Relaxed structures: R-3m Sb(0001) on Pnma NiSi(111)

7 cells of Sb(0001) on 3 of NiSi(111), with [10-10] along [10-1]; the film is strained by +3.4% and −3.1% in the plane and −0.2% along its normal. The learned potential PET-MAD placed the film on the substrate, for up to three pairs of terminations. DFT then relaxed up to 6 Å on each side of the interface, with the rest of the substrate held and the rest of the film rigid, and the same atoms of each slab alone.

The interface (Ni60Sb56Si60), relaxed in r2SCAN+rVV10:
176
Lattice="4.2806 6.2264 0 -14.0121 6.2264 0 0 0 40.32" pbc="T T F"
Si -3.016 2.707 7.29
Si -10.931 8.934 7.29
Si -4.833 8.934 7.29
Ni -1.384 1.145 7.482
Si -10.892 5.717 7.459
Si -4.794 5.717 7.459
Si 1.303 5.717 7.459
Si -13.231 6.461 7.471
Si -7.133 6.461 7.471
Si -1.036 6.461 7.471
Ni -9.298 7.371 7.482
Ni -3.2 7.371 7.482
Ni -8.671 4.868 7.732
Ni -2.573 4.868 7.732
Ni -10.488 11.094 7.732
Si -6.825 3.432 7.861
Si -0.727 3.432 7.861
Si -8.642 9.659 7.861
Ni -4.67 3.71 8.599
Ni 1.428 3.71 8.599
Ni -6.487 9.936 8.599
Ni -11.625 7.452 8.919
Ni -5.527 7.452 8.919
Ni 0.571 7.452 8.919
Si -1.451 1.576 9.663
Si -9.366 7.802 9.663
Si -3.268 7.802 9.663
Ni -13.772 6.249 9.831
Ni -7.674 6.249 9.831
Ni -1.576 6.249 9.831
Si -9.07 4.47 9.978
Si -2.973 4.47 9.978
Si -11.515 5.456 10.013
Si -5.417 5.456 10.013
Si 0.68 5.456 10.013
Si -10.887 10.696 9.978
Ni -6.819 3.718 10.229
Ni -0.721 3.718 10.229
Ni -8.636 9.944 10.229
Si 0.983 2.192 10.376
Si -6.931 8.418 10.376
Si -0.833 8.418 10.376
Ni -2.88 2.489 11.149
Ni -10.795 8.715 11.149
Ni -4.697 8.715 11.149
Ni -9.827 6.234 11.383
Ni -3.729 6.234 11.383
Ni 2.368 6.234 11.383
Si -13.677 6.536 12.111
Si -7.58 6.536 12.111
Si -1.482 6.536 12.111
Ni -5.871 5.009 12.322
Ni 0.227 5.009 12.322
Ni -7.688 11.235 12.322
Si -7.279 3.246 12.465
Si -1.182 3.246 12.465
Si -3.622 4.249 12.525
Si 2.475 4.249 12.525
Si -9.096 9.472 12.465
Si -5.439 10.476 12.525
Ni -5.031 2.486 12.668
Ni 1.067 2.486 12.668
Ni -6.848 8.712 12.668
Si -11.237 7.185 12.879
Si -5.139 7.185 12.879
Si 0.959 7.185 12.879
Ni -1.065 1.249 13.625
Ni -9.006 7.489 13.586
Ni -2.891 7.484 13.6
Ni -7.991 5.008 13.854
Ni -1.916 5.009 13.888
Ni -9.845 11.23 13.875
Si -11.878 5.306 14.61
Si -5.76 5.33 14.608
Si 0.345 5.319 14.607
Ni -5.896 9.979 14.747
Ni -4.073 3.8 14.841
Ni 2.049 3.773 14.847
Si 0.637 2.043 14.939
Si -1.167 8.221 14.932
Si -1.846 3.009 15.007
Si -7.307 8.224 14.956
Si -3.634 9.239 14.983
Ni -5.045 7.482 15.14
Si -9.749 9.225 15.051
Ni -11.129 7.456 15.232
Ni 1.041 7.482 15.157
Si -9.419 5.934 15.294
Si 2.746 5.945 15.4
Si -3.296 5.983 15.396
Ni -7.175 6.247 16.137
Ni -13.306 6.283 16.071
Ni -1.035 6.234 16.177
Ni -6.23 3.807 16.329
Ni -0.161 3.787 16.308
Ni -8.053 9.989 16.336
Si -5.789 10.306 16.986
Si 2.127 4.058 17.178
Si -4.014 4.162 17.16
Ni -4.053 8.816 17.207
Ni -2.27 2.601 17.268
Si -1.853 8.029 17.337
Si -0.056 1.837 17.41
Ni -10.167 8.784 17.42
Ni -9.441 6.282 17.484
Si -5.443 7.071 17.463
Si -7.979 8.003 17.496
Si -11.652 7.02 17.584
Si 0.611 7.145 17.587
Ni -3.256 6.313 17.684
Ni 2.865 6.282 17.659
Si -7.697 4.723 17.868
Si -1.613 4.708 17.917
Si -9.418 10.987 17.857
Ni 0.539 5.077 18.301
Ni -7.227 11.191 18.496
Ni -5.567 5.11 18.564
Ni -6.277 8.816 18.64
Ni -4.647 2.654 18.766
Ni 1.507 2.489 18.893
Sb -9.411 4.592 19.877
Sb -0.137 0.767 19.961
Sb -2.47 7.49 19.988
Sb -10.079 8.753 20.048
Sb -2.675 3.46 20.236
Sb -6.538 6.866 20.163
Sb 0.721 5.425 20.663
Sb -8.325 10.973 20.756
Sb -5.464 3.894 20.875
Sb 1.611 2.968 21.692
Sb -4.7 8.367 21.684
Sb -8.961 6.649 21.862
Sb -2.073 1.295 22.009
Sb -1.711 5.661 22.102
Sb -0.336 7.824 24.023
Sb -7.512 8.74 24.043
Sb -0.754 3.402 24.109
Sb -7.978 4.35 24.063
Sb 3.106 5.171 24.059
Sb -4.168 6.119 24.067
Sb -11.377 6.966 24.072
Sb 0.191 1.07 25.589
Sb -3.201 3.739 25.589
Sb 0.636 5.518 25.589
Sb -6.593 6.407 25.589
Sb -2.756 8.186 25.589
Sb -9.985 9.076 25.589
Sb -6.148 10.855 25.589
Sb -2.188 1.363 27.848
Sb 1.648 3.142 27.848
Sb -5.58 4.031 27.848
Sb -1.744 5.81 27.848
Sb -8.972 6.699 27.848
Sb -5.136 8.478 27.848
Sb -8.528 11.147 27.848
Sb -0.809 3.457 29.334
Sb -8.037 4.346 29.334
Sb 3.027 5.236 29.334
Sb -4.201 6.125 29.334
Sb -11.429 7.015 29.334
Sb -0.364 7.904 29.334
Sb -7.593 8.794 29.334
Sb 0.097 1.134 31.667
Sb -3.295 3.803 31.667
Sb -10.523 4.692 31.667
Sb 0.541 5.582 31.667
Sb -6.687 6.471 31.667
Sb -2.851 8.25 31.667
Sb -10.079 9.14 31.667
Sb -2.354 1.446 33.164
Sb 1.482 3.225 33.164
Sb -5.746 4.114 33.164
Sb -1.909 5.894 33.164
Sb -9.138 6.783 33.164
Sb -5.301 8.562 33.164
Sb -8.693 11.23 33.164

The strained slab of R-3m Sb(0001) alone (Sb56), relaxed in r2SCAN+rVV10:
56
Lattice="4.2806 6.2264 0 -14.0121 6.2264 0 0 0 25.92" pbc="T T F"
Sb 0.302 1.022 6.501
Sb -3.089 3.691 6.501
Sb 0.747 5.469 6.501
Sb -6.482 6.359 6.5
Sb -2.646 8.138 6.501
Sb -9.874 9.027 6.5
Sb -6.038 10.806 6.5
Sb -2.139 1.339 8.014
Sb 1.697 3.118 8.014
Sb -5.531 4.008 8.014
Sb -1.694 5.787 8.014
Sb -8.923 6.676 8.013
Sb -5.087 8.455 8.013
Sb -8.479 11.123 8.014
Sb -0.791 3.463 10.329
Sb -8.019 4.353 10.329
Sb 3.045 5.242 10.33
Sb -4.183 6.132 10.329
Sb -11.411 7.021 10.329
Sb -0.346 7.911 10.33
Sb -7.575 8.8 10.329
Sb 0.153 1.119 11.832
Sb -3.239 3.787 11.832
Sb -10.467 4.676 11.832
Sb 0.597 5.566 11.832
Sb -6.631 6.455 11.832
Sb -2.795 8.234 11.832
Sb -10.023 9.124 11.832
Sb -2.227 1.411 14.09
Sb 1.61 3.19 14.09
Sb -5.619 4.079 14.09
Sb -1.782 5.858 14.09
Sb -9.011 6.747 14.09
Sb -5.174 8.527 14.09
Sb -8.566 11.195 14.09
Sb -0.847 3.505 15.577
Sb -8.076 4.394 15.577
Sb 2.989 5.284 15.577
Sb -4.239 6.173 15.577
Sb -11.468 7.063 15.577
Sb -0.403 7.952 15.577
Sb -7.631 8.842 15.577
Sb 0.058 1.183 17.909
Sb -3.333 3.851 17.909
Sb -10.562 4.74 17.909
Sb 0.503 5.63 17.909
Sb -6.726 6.519 17.909
Sb -2.889 8.298 17.909
Sb -10.117 9.188 17.909
Sb -2.392 1.494 19.407
Sb 1.444 3.273 19.407
Sb -5.784 4.163 19.407
Sb -1.948 5.942 19.407
Sb -9.176 6.831 19.407
Sb -5.34 8.61 19.407
Sb -8.732 11.278 19.407

The interface (Ni60Sb56Si60), relaxed in r2SCAN+rVV10:
176
Lattice="4.2806 6.2264 0 -14.0121 6.2264 0 0 0 40.32" pbc="T T F"
Ni -11.272 7.168 7.186
Ni -5.175 7.168 7.186
Ni 0.923 7.168 7.186
Si -1.191 1.406 7.476
Si -9.106 7.633 7.476
Si -3.008 7.633 7.476
Si -11.307 5.046 7.662
Si -5.209 5.046 7.662
Si 0.888 5.046 7.662
Si -8.976 4.424 7.805
Si -2.879 4.424 7.805
Ni -13.497 6.068 7.795
Ni -7.399 6.068 7.795
Ni -1.302 6.068 7.795
Si -10.793 10.65 7.805
Si 1.106 2.139 8.132
Ni -6.794 3.553 8.057
Ni -0.696 3.553 8.057
Si -6.808 8.365 8.132
Si -0.711 8.365 8.132
Ni -8.611 9.779 8.057
Ni -2.784 2.45 8.993
Ni -10.699 8.677 8.993
Ni -4.601 8.677 8.993
Ni -9.773 6.186 9.203
Ni -3.675 6.186 9.203
Ni 2.422 6.186 9.203
Si -13.656 6.534 9.954
Si -7.558 6.534 9.954
Si -1.461 6.534 9.954
Ni -5.838 5 10.101
Ni 0.259 5 10.101
Ni -7.655 11.226 10.101
Si -7.236 3.247 10.312
Si -1.139 3.247 10.312
Si -3.595 4.207 10.316
Si 2.502 4.207 10.316
Si -9.053 9.473 10.312
Si -5.412 10.433 10.316
Ni -5.005 2.459 10.485
Ni 1.093 2.459 10.485
Ni -6.822 8.685 10.485
Si -11.21 7.145 10.674
Si -5.112 7.145 10.674
Si 0.985 7.145 10.674
Ni -1.063 1.245 11.428
Ni -8.978 7.471 11.428
Ni -2.88 7.471 11.428
Ni -8.003 4.991 11.691
Ni -1.905 4.991 11.691
Ni -9.82 11.217 11.691
Si -11.86 5.287 12.399
Si -5.763 5.287 12.399
Si 0.335 5.287 12.399
Ni -4.054 3.76 12.61
Ni 2.044 3.76 12.61
Ni -5.871 9.986 12.61
Si 0.635 1.997 12.753
Si -1.805 3 12.813
Si -7.279 8.223 12.753
Si -1.182 8.223 12.753
Si -9.72 9.226 12.813
Si -3.622 9.226 12.813
Ni -11.129 7.463 12.956
Ni -5.031 7.463 12.956
Ni 1.067 7.463 12.956
Si -9.42 5.936 13.167
Si -3.322 5.936 13.167
Si 2.776 5.936 13.167
Ni -13.271 6.217 13.897
Ni -7.179 6.244 13.896
Ni -1.069 6.239 13.894
Ni -6.187 3.771 14.146
Ni -0.107 3.775 14.166
Ni -8.03 9.971 14.161
Si -3.942 4.091 14.898
Si 2.137 4.08 14.904
Si -5.77 10.271 14.9
Ni -2.249 2.557 15.107
Ni -4.043 8.745 15.091
Ni -10.178 8.756 15.088
Si -11.585 6.979 15.243
Si -0.009 1.762 15.257
Si -5.485 7.007 15.255
Si 0.627 6.991 15.276
Si -7.951 7.987 15.338
Si -1.802 7.988 15.251
Ni -3.233 6.242 15.427
Ni 2.852 6.257 15.416
Ni -9.339 6.226 15.488
Si -7.619 4.701 15.619
Si -1.48 4.756 15.693
Si -9.457 10.93 15.681
Ni -5.361 5.023 16.421
Ni -7.229 11.193 16.359
Ni 0.779 5.019 16.496
Ni 1.678 2.487 16.574
Ni -4.411 2.553 16.608
Ni -6.249 8.743 16.635
Si -2.196 2.949 17.394
Si -10.116 9.044 17.403
Si -3.994 9.103 17.38
Ni -0.47 1.39 17.512
Ni -2.289 7.587 17.454
Si 2.505 5.854 17.744
Si -6.198 6.739 17.742
Ni -8.404 7.538 17.718
Ni -7.647 5.047 17.824
Si -9.909 5.817 17.835
Si -3.685 5.86 17.799
Si -12.174 6.778 17.775
Si -0.042 6.834 17.808
Ni -1.477 5.112 17.989
Ni -9.341 11.25 17.957
Si -5.921 3.474 18.073
Si 0.169 3.469 18.11
Si -7.664 9.687 18.165
Ni 2.284 3.845 18.516
Ni -3.723 3.836 18.8
Ni -5.52 9.992 18.767
Sb -2.529 1.427 19.728
Sb -4.779 7.783 19.83
Sb -8.777 7.291 20.276
Sb -8.696 11.583 20.398
Sb -1.555 5.596 20.502
Sb -5.607 4.161 20.619
Sb 1.695 3.322 20.802
Sb -10.193 4.826 20.964
Sb -2.551 8.027 21.788
Sb -0.08 1.329 21.917
Sb -3.08 3.726 22.05
Sb -6.511 6.753 21.971
Sb -9.743 9.373 22.049
Sb 0.835 5.682 22.091
Sb -4.005 6.103 24.116
Sb -11.325 7.114 24.137
Sb -0.633 3.608 24.158
Sb -7.882 4.406 24.181
Sb 3.212 5.335 24.231
Sb -0.241 7.975 24.197
Sb -7.4 8.848 24.19
Sb -2.022 1.428 25.701
Sb 1.814 3.207 25.701
Sb -5.414 4.097 25.701
Sb -1.578 5.876 25.701
Sb -8.806 6.765 25.701
Sb -4.97 8.544 25.701
Sb -8.362 11.213 25.701
Sb 0.357 1.136 27.959
Sb -3.035 3.805 27.959
Sb -10.263 4.694 27.959
Sb 0.801 5.583 27.959
Sb -6.427 6.473 27.959
Sb -2.591 8.252 27.959
Sb -9.819 9.142 27.959
Sb -0.578 3.489 29.446
Sb -7.806 4.379 29.446
Sb 3.258 5.268 29.446
Sb -3.97 6.158 29.446
Sb -11.198 7.047 29.446
Sb -0.134 7.937 29.446
Sb -7.362 8.826 29.446
Sb -1.928 1.364 31.778
Sb 1.908 3.143 31.778
Sb -5.32 4.033 31.778
Sb -1.484 5.812 31.778
Sb -8.712 6.701 31.778
Sb -4.876 8.48 31.778
Sb -8.268 11.149 31.778
Sb 0.523 1.053 33.276
Sb -2.869 3.721 33.276
Sb -10.098 4.611 33.276
Sb 0.967 5.5 33.276
Sb -6.261 6.389 33.276
Sb -2.425 8.168 33.276
Sb -9.653 9.058 33.276

The interface (Ni60Sb56Si60), relaxed in r2SCAN+rVV10:
176
Lattice="4.2806 6.2264 0 -14.0121 6.2264 0 0 0 40.32" pbc="T T F"
Ni -4.497 3.507 6.991
Ni 1.601 3.507 6.991
Ni -6.314 9.733 6.991
Ni -11.343 7.321 7.387
Ni -5.246 7.321 7.387
Ni 0.852 7.321 7.387
Si -1.274 1.474 7.75
Si -9.189 7.7 7.75
Si -3.091 7.7 7.75
Si -8.956 4.412 8.105
Si -2.858 4.412 8.105
Si -11.433 5.252 8.05
Si -5.335 5.252 8.05
Si 0.762 5.252 8.05
Ni -13.59 6.112 8.118
Ni -7.493 6.112 8.118
Ni -1.395 6.112 8.118
Si -10.773 10.638 8.105
Ni -6.799 3.598 8.406
Ni -0.702 3.598 8.406
Ni -8.616 9.825 8.406
Si 1.026 2.068 8.542
Si -6.889 8.295 8.542
Si -0.791 8.295 8.542
Ni -2.786 2.448 9.343
Ni -10.7 8.675 9.343
Ni -4.603 8.675 9.343
Ni -9.802 6.184 9.471
Ni -3.705 6.184 9.471
Ni 2.393 6.184 9.471
Si -13.675 6.51 10.308
Si -7.578 6.51 10.308
Si -1.48 6.51 10.308
Ni -5.837 5.004 10.447
Ni 0.26 5.004 10.447
Ni -7.654 11.231 10.447
Si -7.235 3.248 10.643
Si -1.138 3.248 10.643
Si -3.593 4.221 10.636
Si 2.504 4.22 10.636
Si -9.052 9.474 10.643
Si -5.41 10.447 10.636
Ni -5.003 2.46 10.816
Ni 1.095 2.46 10.816
Ni -6.82 8.687 10.816
Si -11.204 7.143 11.006
Si -5.106 7.142 11.006
Si 0.991 7.143 11.006
Ni -1.069 1.246 11.762
Ni -8.983 7.473 11.762
Ni -2.886 7.473 11.762
Ni -8.005 4.987 12.03
Ni -1.907 4.987 12.03
Ni -9.822 11.213 12.03
Si -11.86 5.287 12.736
Si -5.763 5.287 12.736
Si 0.335 5.287 12.736
Ni -4.054 3.76 12.947
Ni 2.044 3.76 12.947
Ni -5.871 9.986 12.947
Si 0.635 1.997 13.09
Si -1.805 3 13.15
Si -7.279 8.223 13.09
Si -1.182 8.223 13.09
Si -9.72 9.226 13.15
Si -3.622 9.226 13.15
Ni -11.129 7.463 13.293
Ni -5.031 7.463 13.293
Ni 1.067 7.463 13.293
Si -9.427 5.928 13.518
Si -3.332 5.927 13.478
Si 2.769 5.928 13.509
Ni -13.268 6.229 14.228
Ni -7.178 6.237 14.216
Ni -1.068 6.229 14.227
Ni -6.197 3.771 14.479
Ni -0.108 3.764 14.503
Ni -8.014 9.99 14.469
Si -3.937 4.076 15.237
Si 2.126 4.073 15.243
Si -5.754 10.262 15.245
Ni -10.16 8.766 15.415
Ni -2.24 2.535 15.463
Ni -4.023 8.753 15.496
Si -0.008 1.76 15.639
Si -11.577 6.994 15.596
Si -5.483 6.992 15.595
Si 0.622 6.986 15.624
Si -7.906 8.004 15.634
Si -1.788 7.992 15.576
Ni -3.233 6.256 15.713
Ni -9.313 6.241 15.794
Ni 2.855 6.236 15.773
Si -7.611 4.702 15.98
Si -1.513 4.726 16.023
Si -9.422 10.925 15.979
Ni -5.345 5.004 16.749
Ni -7.171 11.214 16.727
Ni 0.746 5.005 16.832
Ni 1.714 2.53 16.94
Ni -4.399 2.555 16.96
Ni -6.176 8.736 16.973
Si -2.262 2.922 17.809
Ni -2.272 7.615 17.75
Si -10.127 9.085 17.759
Ni -0.488 1.311 17.867
Ni -8.337 7.572 17.898
Si -4.085 9.141 17.942
Si 2.572 5.522 18.03
Si -3.622 5.849 18.009
Si -9.844 5.872 18.07
Ni -7.651 5.14 18.174
Si -12.155 6.825 18.182
Si -6.052 6.764 18.166
Si -0.026 6.851 18.18
Ni -9.3 11.284 18.186
Ni -1.467 5.085 18.284
Si -5.99 3.502 18.362
Si -7.697 9.656 18.397
Si 0.191 3.428 18.451
Sb 1.981 7.221 20.044
Sb -5.004 8.134 20.435
Sb -8.707 6.357 20.5
Sb 1.659 2.834 20.678
Sb -8.416 10.907 20.687
Sb -1.54 5.407 20.768
Sb -5.391 3.73 20.886
Sb -2.62 7.808 22.109
Sb -9.717 8.741 22.079
Sb -5.869 10.49 22.087
Sb 0.184 0.866 22.169
Sb -2.86 3.301 22.184
Sb 0.945 5.19 22.185
Sb -6.351 6.093 22.242
Sb -0.496 3.049 24.316
Sb -7.786 3.938 24.342
Sb -3.909 5.627 24.299
Sb -11.212 6.57 24.27
Sb -7.327 8.385 24.33
Sb -0.106 7.466 24.365
Sb -10.694 11.016 24.355
Sb -1.911 0.928 25.857
Sb -5.303 3.596 25.857
Sb -1.466 5.375 25.857
Sb -8.694 6.265 25.857
Sb -4.858 8.044 25.857
Sb -12.086 8.933 25.857
Sb -8.25 10.712 25.857
Sb -2.923 3.304 28.116
Sb 0.913 5.083 28.116
Sb -6.315 5.973 28.116
Sb -13.543 6.862 28.116
Sb -2.479 7.752 28.116
Sb -9.707 8.641 28.116
Sb -5.871 10.42 28.116
Sb -0.466 2.989 29.603
Sb -7.694 3.878 29.603
Sb -3.858 5.657 29.603
Sb -11.086 6.547 29.603
Sb -0.022 7.436 29.603
Sb -7.25 8.326 29.603
Sb -10.642 10.994 29.603
Sb -1.816 0.864 31.935
Sb -5.208 3.532 31.935
Sb -1.372 5.311 31.935
Sb -8.6 6.201 31.935
Sb -4.764 7.98 31.935
Sb -11.992 8.869 31.935
Sb -8.156 10.648 31.935
Sb -2.758 3.221 33.433
Sb 1.079 5 33.433
Sb -6.149 5.889 33.433
Sb -13.378 6.779 33.433
Sb -2.313 7.668 33.433
Sb -9.541 8.557 33.433
Sb -5.705 10.336 33.433
